Relaxed surfaces of InSe (R3m)

Miller indices refer to the conventional cell with roughly a = 4.0 Å, c = 25.8 Å. A slab's termination, or an adsorbate's site, needn't be the most stable one. Unless it was free, the lattice is the bulk crystal's, which may come from another functional.

A (0001) slab (2 In and 2 Se atoms), relaxed in r2SCAN+rVV10:
4
Lattice="4.0188 0 0 -2.0094 3.4804 0 0 0 19.6601" pbc="T T F"
Se 0 0 7.169
In 0 2.32 8.437
In 0 2.32 11.222
Se 0 0 12.491

A (0001) slab (6 In and 6 Se atoms), relaxed in r2SCAN+rVV10 with the first 6 atoms held:
12
Lattice="0 6.9608 0 -6.0282 3.4804 0 0 0 19.6601" pbc="T T F"
Se 0 0 5.919
Se -2.009 3.48 5.919
Se -4.019 6.961 5.919
In -4.019 2.32 7.187
In 0 2.32 7.187
In -2.009 5.801 7.187
In -4.018 2.323 9.972
In 0 2.322 9.973
In -2.01 5.804 9.972
Se 0 0.003 11.24
Se -2.01 3.484 11.241
Se -4.019 6.964 11.242
